Relaxed point defects in ZnH2C4O4 (C2/c)

Each is one defect in a periodic cell, named by the atoms that it adds and removes. Nearby atoms may have rearranged, and its site needn't be the most stable one. Unless it was free, the lattice is the bulk crystal's, which may come from another functional.

B in place of one C atom (BC31H16O32Zn8, charge +2, atomic moments summing to 0.6 μB), loosely relaxed in HSE06:
88
Lattice="8.2414 -5.2958 -0.0401 8.2414 5.2958 -0.0401 -2.8073 0 10.9984" pbc="T T T"
H 12.822 -1.017 0.178
H 8.74 1.643 0.156
C 13.819 -1.426 0.292
C 9.732 1.222 0.257
H 8.915 -3.73 0.449
H 4.783 -1.103 0.447
C 5.753 -1.582 0.478
C 1.616 1.033 0.503
O 11.023 -0.495 1.214
C 9.897 0.077 1.182
O 6.833 2.076 1.204
C 5.749 2.715 1.253
C 5.947 -2.674 1.447
O 2.82 -0.771 1.412
O 7.107 -3.185 1.532
C 1.768 -0.092 1.451
O 8.927 -0.302 1.898
O 4.806 2.411 2.039
O 4.987 -3.09 2.15
O 0.832 -0.346 2.287
Zn 7.388 0.718 2.497
Zn 7.467 -4.677 2.636
Zn 11.637 -1.693 2.583
Zn 3.497 -2.02 2.765
O 5.956 -0.356 3.251
O 10.298 2.102 3.345
O 10.162 -2.828 3.361
O 14.354 -0.381 3.473
O 8.155 1.855 3.949
C 9.262 2.453 3.957
O 12.238 -0.609 4.098
C 5.042 -0.064 4.075
C 13.334 0.002 4.139
O 3.991 -0.755 4.194
C 9.383 -2.606 4.275
O 8.512 -3.613 4.6
H 1.884 -0.91 4.721
H 6.023 1.789 4.708
C 9.28 3.707 4.747
H 10.164 -0.687 4.865
C 5.204 1.123 4.943
H 6.106 -3.515 4.974
C 9.349 -1.377 5.046
C 5.213 -4.119 5.063
C 8.146 4.006 5.524
H 7.397 3.254 5.749
B 0.566 1.003 5.852
C 12.514 1.499 5.906
C 8.42 -1.118 5.966
O -0.331 -0.132 6.039
H 11.604 0.917 5.983
C 4.403 1.354 5.979
H 7.578 -1.778 6.132
H 3.592 0.683 6.22
O 1.49 1.269 6.674
O 5.641 3.244 6.695
O 9.539 0.807 6.75
C 4.604 2.522 6.848
C 4.418 -2.631 6.853
O 5.548 -2.073 6.905
C 8.511 0.08 6.85
O 3.417 -2.242 7.523
O 7.585 0.297 7.673
O 3.79 2.82 7.772
Zn 10.171 2.006 8.191
Zn 6.186 -0.889 8.344
Zn 5.654 4.276 8.33
Zn 2.176 1.832 8.375
O 8.645 3.092 8.748
O 12.737 0.4 8.768
O 8.862 -2.447 8.955
O 4.726 0.233 8.964
C 7.768 2.832 9.615
C 7.903 -2.747 9.725
O 6.807 -2.124 9.72
C 3.755 -0.104 9.696
C 11.838 0.206 9.651
O 2.633 0.474 9.658
O 10.786 0.886 9.695
O 6.688 3.494 9.702
C 12.036 -0.887 10.634
C 7.955 1.726 10.58
H 4.896 -1.691 10.704
C 3.93 -1.204 10.667
H 0.761 0.895 10.725
H 8.943 1.298 10.676
C -0.189 1.414 10.712
H 4.792 3.995 10.786

B in place of one C atom (BC31H16O32Zn8, charge +1), relaxed in HSE06:
88
Lattice="8.2414 -5.2958 -0.0401 8.2414 5.2958 -0.0401 -2.8073 0 10.9984" pbc="T T T"
H 12.9 -1.021 0.242
H 8.798 1.655 0.233
C 13.887 -1.459 0.332
C 9.774 1.191 0.291
C 9.839 -4.169 0.399
H 8.89 -3.648 0.385
H 4.769 -1.041 0.445
C 5.737 -1.523 0.484
O 11.039 -0.561 1.21
C 9.918 0.026 1.195
O 2.812 -0.671 1.35
O 6.89 2.057 1.293
C 5.804 2.693 1.311
C 1.743 -0.011 1.375
C 5.905 -2.609 1.475
O 7.062 -3.12 1.595
O 8.942 -0.356 1.895
O 4.912 -2.998 2.145
O 4.846 2.393 2.083
O 0.793 -0.297 2.167
Zn 11.654 -1.731 2.613
Zn 7.463 0.707 2.607
Zn 7.515 -4.599 2.726
Zn 3.371 -1.938 2.748
O 5.988 -0.375 3.283
O 14.258 -0.291 3.348
O 10.226 2.16 3.306
O 10.176 -2.881 3.372
O 12.203 -0.589 4.102
C 5.071 -0.085 4.106
C 13.287 0.052 4.088
O 8.23 1.653 4.119
C 9.236 2.426 4.056
O 3.979 -0.711 4.165
C 9.397 -2.686 4.299
O 8.49 -3.66 4.568
C 9.208 3.65 4.845
H 1.842 -1.009 4.896
C 5.187 -4.081 5.027
H 6.101 -3.509 4.962
H 10.278 -0.849 5.004
H 6.248 1.524 5.015
C 9.407 -1.483 5.114
C 5.284 1.034 5.055
H 7.198 3.334 5.408
C 8.045 3.996 5.406
B 0.458 0.914 5.871
H 11.556 1.003 5.912
C 4.339 1.416 5.91
C 12.484 1.556 5.856
C 8.434 -1.162 5.962
O -0.464 -0.124 6.037
H 3.387 0.909 5.959
H 7.532 -1.756 6.053
O 1.413 1.242 6.652
C 4.425 -2.61 6.837
O 5.543 -2.02 6.838
O 9.64 0.647 6.85
C 4.553 2.536 6.841
O 5.639 3.191 6.753
C 8.548 0.02 6.863
O 3.479 -2.28 7.604
O 7.579 0.322 7.609
O 3.701 2.847 7.721
Zn 10.218 1.952 8.197
Zn 6.145 -0.821 8.275
Zn 2.116 1.825 8.313
Zn 5.802 4.278 8.309
O 12.832 0.348 8.79
O 8.733 3.055 8.804
O 8.85 -2.368 8.894
O 4.693 0.278 8.941
C 7.837 2.789 9.645
C 7.891 -2.651 9.669
O 6.796 -2.025 9.665
C 3.733 -0.051 9.693
C 11.92 0.14 9.658
O 2.615 0.536 9.664
O 10.875 0.83 9.702
O 6.765 3.468 9.722
C 12.098 -0.964 10.633
H 8.966 1.189 10.647
C 7.994 1.66 10.585
H 4.882 -1.626 10.708
C 3.913 -1.146 10.672
H 0.746 1.001 10.688
C -0.204 1.519 10.662
H 4.844 3.893 10.764

B in place of one C atom (BC31H16O32Zn8, charge -1), loosely relaxed in HSE06:
88
Lattice="8.2414 -5.2958 -0.0401 8.2414 5.2958 -0.0401 -2.8073 0 10.9984" pbc="T T T"
C 9.801 -4.185 0.31
H 8.844 -3.682 0.277
C 13.915 -1.543 0.317
H 12.953 -1.051 0.28
H 4.716 -1.02 0.319
C 9.783 1.094 0.329
H 8.82 1.586 0.289
C 5.676 -1.517 0.354
O 6.907 -3.294 1.28
C 5.824 -2.648 1.298
O 11.041 -0.655 1.278
O 2.799 -0.647 1.304
C 1.708 -0.014 1.296
C 9.942 -0.036 1.269
O 6.918 1.994 1.291
C 5.83 2.63 1.304
O 8.977 -0.356 2.02
O 4.872 -2.935 2.078
O 0.745 -0.317 2.057
O 4.88 2.333 2.086
Zn 7.543 -4.501 2.708
Zn 11.658 -1.858 2.707
Zn 7.534 0.776 2.707
Zn 3.393 -1.837 2.756
O 10.188 -2.965 3.35
O 14.292 -0.293 3.3
O 10.199 2.295 3.303
O 6.06 -0.302 3.375
O 8.122 -3.248 4.088
C 9.232 -2.656 4.118
O 12.268 -0.643 4.119
C 13.358 -0.007 4.101
O 8.187 1.915 4.132
C 9.257 2.59 4.108
O 4.018 -0.616 4.156
C 5.112 0.008 4.155
C 9.393 3.72 5.03
C 5.282 -4.189 5.1
C 9.404 -1.545 5.079
H 2.114 -1.085 5.116
H 10.372 -1.065 5.13
C 5.282 1.126 5.111
H 6.248 1.614 5.139
H 6.255 -3.72 5.161
H 7.43 3.652 5.666
H 7.432 -1.614 5.795
C 8.397 -1.127 5.837
H 11.544 1.058 5.757
C 12.512 1.538 5.807
C 8.373 4.182 5.759
H 3.315 1.054 5.886
C 4.29 1.536 5.898
O 1.474 0.792 6.7
C 4.435 -2.64 6.803
O 5.511 -1.984 6.76
C 8.564 -0.007 6.788
B 0.306 0.126 6.789
O 9.656 0.621 6.78
O 5.564 3.285 6.825
C 4.468 2.666 6.852
O 3.509 -2.369 7.617
O 7.614 0.296 7.565
O 3.528 2.974 7.637
O -0.676 0.453 7.657
Zn 6.137 -0.815 8.204
Zn 1.997 1.833 8.156
Zn 10.248 1.846 8.194
Zn 6.233 4.579 8.178
O 12.893 0.291 8.823
O 8.848 -2.285 8.917
O 4.692 0.307 8.869
O 8.793 2.947 8.87
C 7.861 -2.636 9.614
O 6.757 -2.02 9.613
C 3.733 0.036 9.649
C 11.947 -0.004 9.594
O 10.85 0.627 9.616
C 7.825 2.647 9.626
O 6.739 3.281 9.629
O 2.668 0.701 9.677
H 4.833 -1.605 10.624
C 3.875 -1.103 10.59
H 0.714 1.005 10.601
H 8.945 1.02 10.604
C -0.244 1.507 10.575
C 7.981 1.511 10.567
H 4.828 3.673 10.608
C 3.865 4.165 10.583

B in place of one C atom (BC31H16O32Zn8, atomic moments summing to 0.6 μB), loosely relaxed in HSE06:
88
Lattice="8.2414 -5.2958 -0.0401 8.2414 5.2958 -0.0401 -2.8073 0 10.9984" pbc="T T T"
H 8.807 1.659 0.239
C 13.891 -1.438 0.344
H 12.906 -0.997 0.267
C 9.783 1.194 0.294
C 9.849 -4.163 0.433
H 8.909 -3.626 0.434
H 4.779 -1.058 0.432
C 5.747 -1.539 0.474
O 11.043 -0.558 1.245
C 9.922 0.024 1.195
O 6.888 2.063 1.288
C 5.805 2.708 1.318
O 2.807 -0.683 1.367
C 1.74 -0.014 1.398
C 5.916 -2.614 1.479
O 7.071 -3.117 1.619
O 8.923 -0.364 1.859
O 4.917 -2.994 2.148
O 4.849 2.411 2.088
O 0.781 -0.302 2.171
Zn 7.461 0.699 2.599
Zn 11.589 -1.786 2.664
Zn 3.378 -1.946 2.759
Zn 7.603 -4.507 2.863
O 5.952 -0.355 3.25
O 14.306 -0.249 3.345
O 10.217 2.165 3.299
O 10.23 -2.969 3.371
C 9.222 2.444 4.042
O 12.244 -0.586 4.075
C 5.062 -0.091 4.109
C 13.319 0.066 4.075
O 8.202 1.691 4.083
O 3.984 -0.74 4.189
C 9.42 -2.643 4.301
O 8.494 -3.664 4.595
C 9.201 3.659 4.842
H 1.837 -1.004 4.899
H 10.173 -0.772 4.851
C 5.189 -4.074 5.034
H 6.099 -3.492 4.994
C 9.364 -1.469 5.023
H 6.254 1.494 5.036
C 5.281 1.021 5.063
H 7.193 3.328 5.391
C 8.035 3.997 5.402
B 0.452 0.916 5.868
H 3.359 0.942 5.931
H 11.547 0.986 5.897
C 4.326 1.425 5.896
C 12.473 1.546 5.858
C 8.404 -1.141 5.961
O -0.482 -0.135 6.039
H 7.519 -1.747 6.079
O 1.39 1.176 6.701
O 5.628 3.201 6.734
C 8.547 -0.008 6.825
O 9.635 0.667 6.782
C 4.547 2.539 6.83
C 4.398 -2.623 6.851
O 5.516 -2.039 6.87
O 3.44 -2.294 7.605
O 7.621 0.327 7.651
O 3.716 2.838 7.733
Zn 10.171 1.906 8.144
Zn 6.202 -0.819 8.251
Zn 2.109 1.832 8.3
Zn 5.791 4.268 8.299
O 12.839 0.349 8.786
O 8.74 3.064 8.813
O 4.715 0.252 8.932
O 8.901 -2.346 8.975
O 2.637 0.533 9.649
C 7.837 2.786 9.639
C 7.915 -2.655 9.701
O 6.811 -2.043 9.663
C 3.749 -0.067 9.678
C 11.921 0.147 9.653
O 10.877 0.838 9.686
O 6.757 3.457 9.708
C 12.097 -0.952 10.633
H 8.97 1.185 10.632
C 7.998 1.656 10.579
H 4.889 -1.643 10.696
C 3.921 -1.164 10.658
H 0.744 0.974 10.697
C -0.199 1.504 10.68
H 4.841 3.901 10.76

B in place of one C atom (BC31H16O32Zn8, charge +3), loosely relaxed in HSE06:
88
Lattice="8.2414 -5.2958 -0.0401 8.2414 5.2958 -0.0401 -2.8073 0 10.9984" pbc="T T T"
H 12.8 -0.931 0.178
H 8.735 1.701 0.17
C 13.782 -1.382 0.272
C 9.726 1.277 0.273
C 5.712 -1.614 0.431
H 4.746 -1.129 0.431
H 8.917 -3.801 0.755
C 1.589 0.919 0.813
O 6.698 1.99 1.023
C 9.882 0.118 1.177
C 5.669 2.698 1.161
O 7.061 -3.329 1.272
C 5.928 -2.742 1.324
O 11.033 -0.4 1.261
O 8.889 -0.323 1.825
C 1.777 -0.13 1.813
O 2.766 -0.814 1.926
O 4.741 2.414 1.974
O 5.053 -3.194 2.122
Zn 7.294 0.656 2.329
Zn 7.023 -4.772 2.425
Zn 11.608 -1.678 2.561
O 0.689 -0.338 2.68
Zn 3.737 -2.234 3.119
O 5.957 -0.403 3.245
O 10.143 -2.728 3.362
O 10.327 2.082 3.372
O 8.098 2.101 3.471
C 9.216 2.644 3.52
O 14.442 -0.529 3.66
C 0.92 -1.133 3.877
O 12.278 -0.664 4.135
C 9.333 -2.449 4.237
C 5.137 -0.127 4.168
H 1.857 -0.791 4.348
C 13.371 -0.106 4.295
O 4.159 -0.892 4.427
O 8.478 -3.443 4.585
H 6.095 1.77 4.692
H 10.069 -0.491 4.78
C 8.067 4.292 4.915
C 9.274 -1.201 4.973
C 5.302 1.091 4.978
H 7.468 3.416 5.143
H 6.203 -3.714 5.228
C 13.504 1.046 5.193
O -0.177 -0.105 5.821
B 0.614 1.137 5.775
C 8.37 -0.993 5.932
H 11.557 0.949 6.01
C 4.51 1.333 6.019
C 12.519 1.453 5.996
H 7.553 -1.686 6.106
H 3.725 0.64 6.29
O 1.49 1.397 6.643
O 9.432 0.963 6.713
O 5.719 3.264 6.688
C 8.49 0.141 6.891
C 4.694 2.526 6.861
C 4.457 -2.684 6.963
O 5.622 -2.213 7.057
O 3.456 -2.24 7.588
O 3.871 2.813 7.782
O 7.696 0.186 7.865
Zn 10.131 2.072 8.186
Zn 5.694 4.3 8.321
Zn 2.216 1.828 8.354
Zn 6.288 -1.023 8.491
O 12.742 0.411 8.751
O 8.646 3.178 8.796
O 4.81 0.173 8.982
O 8.867 -2.667 9.191
C 11.837 0.238 9.627
O 2.679 0.44 9.596
C 3.796 -0.137 9.664
O 10.787 0.919 9.668
C 7.769 2.905 9.654
O 6.695 3.58 9.763
C 7.886 -2.951 9.925
O 6.789 -2.329 9.892
C 3.907 -1.246 10.635
C 12.014 -0.864 10.614
C 7.949 1.778 10.595
H 4.854 -1.767 10.686
H 8.932 1.332 10.669
H 4.752 3.965 10.725
H 0.712 0.682 10.94
C -0.231 1.218 10.958
